Relaxed surfaces of RhPO4 (Cmcm)

Miller indices refer to the conventional cell with roughly a = 5.2 Å, b = 7.9 Å, c = 6.2 Å. A slab's termination, or an adsorbate's site, needn't be the most stable one. Unless it was free, the lattice is the bulk crystal's, which may come from another functional.

A (112) slab (40 O, 10 P and 10 Rh atoms), relaxed in r2SCAN:
60
Lattice="4.7117 0 0 -0.9961 10.6848 0 0 0 27.8387" pbc="T T F"
O 3.744 9.046 7.329
O 1.87 10.618 8.094
O 3.482 2.871 8.297
O -0.329 5.252 8.383
P 3.265 10.006 8.382
Rh 2.008 1.578 8.8
O 0.369 0.463 8.938
Rh 3.711 7.098 8.968
P 4.184 3.926 9.15
O 0.923 3.317 9.493
O 1.946 6.479 9.629
O 3.054 8.915 9.588
O 3.484 4.256 10.464
O 2.397 1.569 10.779
O -0.163 7.077 10.801
P 1.383 6.72 11.033
O 0.619 9.881 10.977
Rh 1.851 3.486 11.305
Rh 3.678 8.845 11.464
P 2.276 0.297 11.752
O 1.371 5.403 11.892
O 1.999 7.798 11.871
O 2.783 10.564 12.082
O 0.173 2.761 12.176
O 1.659 0.753 13.044
O 2.766 3.643 13.175
O -0.423 8.78 13.438
P 4.259 3.191 13.47
O 3.521 6.411 13.547
Rh 0 0 13.919
Rh 1.858 5.342 13.919
O 0.194 4.274 14.291
O 4.139 1.905 14.401
P -0.543 7.494 14.369
O 0.95 7.042 14.664
O 2.057 9.932 14.795
O 3.543 7.924 15.662
O 0.932 0.121 15.756
O 2.344 5.282 15.947
O 1.717 2.887 15.967
P 1.44 10.388 16.087
Rh 0.038 1.84 16.375
Rh 1.865 7.199 16.533
P 2.333 3.965 16.806
O 3.097 0.804 16.862
O 3.879 3.608 17.038
O 1.319 9.115 17.059
O 0.232 6.428 17.374
O 1.77 4.206 18.209
O 0.662 1.77 18.251
O 2.792 7.367 18.346
P -0.469 6.759 18.689
Rh 0.004 3.586 18.871
O 3.346 10.222 18.9
Rh 1.708 9.107 19.038
P 0.451 0.679 19.457
O 4.044 5.433 19.455
O 0.233 7.813 19.542
O 1.846 0.067 19.745
O -0.029 1.639 20.51

A (112) slab (40 O, 10 P and 10 Rh atoms), relaxed in r2SCAN:
60
Lattice="4.7117 0 0 -0.9961 10.6848 0 0 0 27.8387" pbc="T T F"
O 3.771 9.157 7.283
O 1.866 10.63 8.129
O 3.484 2.841 8.311
O -0.346 5.221 8.372
P 3.278 10.029 8.388
Rh 1.996 1.574 8.819
O 0.351 0.487 9.004
Rh 3.726 7.056 8.963
P 4.179 3.905 9.157
O 0.922 3.314 9.502
O 1.928 6.482 9.618
O 3.093 8.9 9.561
O 3.481 4.25 10.468
O 2.395 1.572 10.79
O -0.158 7.082 10.808
P 1.385 6.722 11.027
O 0.633 9.876 10.979
Rh 1.849 3.486 11.315
Rh 3.685 8.845 11.451
P 2.282 0.293 11.757
O 1.376 5.405 11.89
O 2.012 7.796 11.862
O 2.79 10.566 12.08
O 0.172 2.761 12.181
O 1.662 0.748 13.048
O 2.765 3.641 13.18
O -0.427 8.78 13.432
P 4.259 3.19 13.476
O 3.523 6.408 13.546
Rh 0 0 13.919
Rh 1.858 5.342 13.919
O 0.193 4.277 14.293
O 4.143 1.905 14.406
P -0.543 7.495 14.362
O 0.951 7.044 14.659
O 2.054 9.937 14.791
O 3.544 7.924 15.657
O 0.925 0.119 15.758
O 2.34 5.28 15.948
O 1.704 2.889 15.977
P 1.434 10.392 16.082
Rh 0.03 1.84 16.387
Rh 1.867 7.199 16.524
P 2.331 3.963 16.812
O 3.082 0.809 16.86
O 3.874 3.602 17.031
O 1.321 9.113 17.049
O 0.235 6.435 17.371
O 1.787 4.203 18.221
O 0.622 1.785 18.278
O 2.794 7.37 18.336
P -0.464 6.78 18.681
O 3.365 10.197 18.834
Rh -0.01 3.629 18.876
Rh 1.72 9.111 19.02
P 0.438 0.656 19.451
O 4.062 5.464 19.467
O 0.231 7.844 19.528
O 1.85 0.054 19.709
O -0.055 1.527 20.556

A (111) slab (48 O, 12 P and 12 Rh atoms), relaxed in r2SCAN:
72
Lattice="7.8339 0 0 -2.2348 9.1547 0 0 0 25.0226" pbc="T T F"
O 3.453 8.201 7.096
O 4.988 3.454 7.228
O 7.296 1.552 8.136
O 2.639 3.81 8.095
O 5.725 6.766 8.138
Rh 5.095 8.706 8.171
O 1.261 8.382 8.26
P 4.134 3.511 8.416
P 2.692 7.97 8.397
O -0.168 3.873 8.875
O 4.105 1.969 9.043
Rh 1.389 5.059 8.955
O 2.858 6.515 8.979
Rh 2.517 0.737 9.138
P -0.06 2.412 9.3
P -1.274 6.995 9.399
O -1.19 8.597 9.411
O 3.544 8.842 9.448
O 4.658 4.364 9.588
O 0.077 6.443 9.598
O 1.347 2.173 9.839
O 6.83 2.169 10.576
Rh 5.049 1.244 10.67
Rh 3.836 5.788 10.686
O 5.65 6.705 10.65
O 2.052 4.832 10.842
O 3.238 0.233 10.904
O 3.048 7.385 11.703
O 0.914 0.452 11.832
O 4.227 2.701 11.779
O -0.248 4.973 11.781
P 2.313 0.096 12.223
P 1.169 4.698 12.175
O 5.952 0.523 12.419
O 4.765 5.056 12.395
Rh -0.307 1.866 12.5
Rh -1.479 6.373 12.523
O 1.284 3.183 12.628
O 0.097 7.716 12.604
P 4.88 3.541 12.848
P 3.736 8.143 12.8
O 6.297 3.266 13.242
O 1.821 5.538 13.244
O 5.135 7.788 13.19
O 3 0.854 13.319
O 2.811 8.006 14.119
O 3.997 3.407 14.18
Rh 2.213 2.451 14.337
O 0.399 1.534 14.372
O -0.781 6.07 14.447
Rh 1 6.995 14.353
O 4.702 6.066 15.184
O 5.972 1.796 15.424
O 1.391 3.875 15.435
P 7.322 1.244 15.624
O 0.27 8.552 15.575
O 5.004 8.796 15.612
P 6.108 5.827 15.723
Rh 3.531 7.502 15.885
O 3.191 1.724 16.044
O 1.943 6.27 15.979
Rh 4.66 3.181 16.068
O 6.216 4.366 16.148
P 3.357 0.269 16.626
P 1.914 4.728 16.607
O 2.553 9.012 16.762
O 0.323 1.473 16.885
O 3.409 4.429 16.928
O -1.247 6.687 16.886
Rh -1.281 8.688 16.851
O 1.06 4.785 17.795
O 2.596 0.038 17.927

A (001) slab (32 O, 8 P and 8 Rh atoms), relaxed in r2SCAN:
48
Lattice="4.7117 0 0 -0.9961 8.66 0 0 0 26.8571" pbc="T T F"
O -0.025 2.409 7.252
Rh 4.513 0.406 7.476
O 2.135 7.581 7.485
O 2.795 3.503 8.584
P 4.121 2.79 8.665
O -0.124 7.793 8.715
O 1.153 5.639 8.763
P 1.368 7.152 8.759
O 3.8 1.219 9.066
O 0.32 3.262 9.737
O 1.995 7.578 10.07
Rh 1.878 4.396 10.164
Rh 3.645 8.651 10.402
O 3.526 5.474 10.539
O 1.579 1.1 10.651
O 2.423 3.108 11.814
O 0.942 5.287 11.803
P -0.543 5.847 11.844
O 3.758 0.957 11.935
P 2.264 1.531 11.916
O -0.419 7.433 11.91
O 3.529 5.419 13.137
O 1.658 1.131 13.232
Rh 1.863 4.33 13.364
Rh 4.707 0 13.493
O 0.2 3.199 13.626
O 2.045 7.571 13.721
P 4.306 2.799 14.941
O 2.812 3.373 14.922
O 1.28 5.557 14.947
O 4.147 1.222 15.043
P 1.405 7.143 15.013
O -0.08 7.703 15.055
O 0.278 3.23 16.206
O 2.048 7.516 16.318
Rh 1.929 4.339 16.456
Rh 3.696 8.594 16.693
O 3.578 5.412 16.787
O 1.538 1.068 17.12
O 2.77 3.111 17.791
O 0.986 5.197 18.142
P -0.507 5.838 18.098
O -0.291 7.351 18.094
P 2.449 1.54 18.192
O 3.775 0.827 18.273
Rh 2.056 3.924 19.381
O 3.439 5.409 19.372
O 1.883 1.921 19.606

A (011) slab (40 O, 10 P and 10 Rh atoms), relaxed in r2SCAN:
60
Lattice="5.1859 0 0 0 10.0538 0 0 0 26.3121" pbc="T T F"
O 1.246 2.005 7.238
O 3.94 2.005 7.238
O 0 5.022 7.186
O 0 9.875 7.284
P 0 1.282 7.805
Rh 2.593 3.03 8.237
Rh 0 8.18 8.321
P 0 5.067 8.657
O 0 1.395 9.328
O 1.281 4.287 9.271
O 3.905 4.287 9.271
O 0 6.428 9.348
O 2.593 6.802 9.6
O 1.338 8.964 9.643
O 3.848 8.964 9.643
O 2.593 1.719 9.692
P 2.593 8.17 10.22
Rh 2.593 5.06 10.639
Rh 0 0.021 10.734
P 2.593 1.946 11.192
O 2.593 3.351 11.705
O 2.593 8.353 11.706
O 1.336 1.176 11.791
O 3.85 1.176 11.791
O 1.274 5.837 12.047
O 3.912 5.837 12.047
O 0 3.678 12.117
O 0 8.652 12.183
P 0 5.091 12.641
Rh 0 1.948 13.156
Rh 2.593 6.975 13.156
P 0 8.859 13.672
O 0 5.298 14.129
O 0 0.219 14.195
O 1.274 8.112 14.265
O 3.912 8.112 14.265
O 1.336 2.72 14.521
O 3.85 2.72 14.521
O 2.593 0.545 14.607
O 2.593 5.597 14.606
P 2.593 1.95 15.12
Rh 0 3.875 15.579
Rh 2.593 8.89 15.673
P 2.593 5.779 16.092
O 2.593 2.177 16.62
O 1.338 4.986 16.669
O 3.848 4.986 16.669
O 2.593 7.148 16.712
O 0 2.501 16.984
O 0 7.521 16.964
O 1.281 9.662 17.041
O 3.905 9.662 17.041
P 0 8.883 17.655
Rh 0 5.769 17.991
Rh 2.593 0.866 18.075
P 0 2.614 18.508
O 0 4.075 19.028
O 1.246 1.891 19.074
O 3.94 1.891 19.074
O 0 8.928 19.126
